Relaxed structures from a DFT study of a free-standing 4.95 nm thick (111) film of Cu (Fm-3m); 24 atomic layers

They can include metastable forms, forms that only their symmetry keeps from distorting, and reference structures, such as a clean host or a free molecule. Many lattices were held, and may come from another functional.

A film (24 Cu atoms), relaxed in PBEsol:
24
Lattice="2.5284 0 0 1.2642 2.1896 0 0 0 62.5" pbc="T T F"
Cu 2.528 1.46 7.626
Cu 1.264 0.73 9.664
Cu 0 0 11.709
Cu 2.528 1.46 13.76
Cu 1.264 0.73 15.818
Cu 0 0 17.875
Cu 2.528 1.46 19.934
Cu 1.264 0.73 21.995
Cu 0 0 24.053
Cu 2.528 1.46 26.112
Cu 1.264 0.73 28.167
Cu 0 0 30.223
Cu 2.528 1.46 32.277
Cu 1.264 0.73 34.333
Cu 0 0 36.388
Cu 2.528 1.46 38.447
Cu 1.264 0.73 40.505
Cu 0 0 42.566
Cu 2.528 1.46 44.625
Cu 1.264 0.73 46.682
Cu 0 0 48.74
Cu 2.528 1.46 50.791
Cu 1.264 0.73 52.836
Cu 0 0 54.874

A film (24 Cu atoms), relaxed in r2SCAN:
24
Lattice="2.5284 0 0 1.2642 2.1896 0 0 0 62.5" pbc="T T F"
Cu 2.528 1.46 7.596
Cu 1.264 0.73 9.641
Cu 0 0 11.7
Cu 2.528 1.46 13.759
Cu 1.264 0.73 15.823
Cu 0 0 17.879
Cu 2.528 1.46 19.937
Cu 1.264 0.73 21.993
Cu 0 0 24.051
Cu 2.528 1.46 26.108
Cu 1.264 0.73 28.164
Cu 0 0 30.223
Cu 2.528 1.46 32.277
Cu 1.264 0.73 34.336
Cu 0 0 36.392
Cu 2.528 1.46 38.449
Cu 1.264 0.73 40.507
Cu 0 0 42.563
Cu 2.528 1.46 44.621
Cu 1.264 0.73 46.677
Cu 0 0 48.741
Cu 2.528 1.46 50.8
Cu 1.264 0.73 52.859
Cu 0 0 54.904
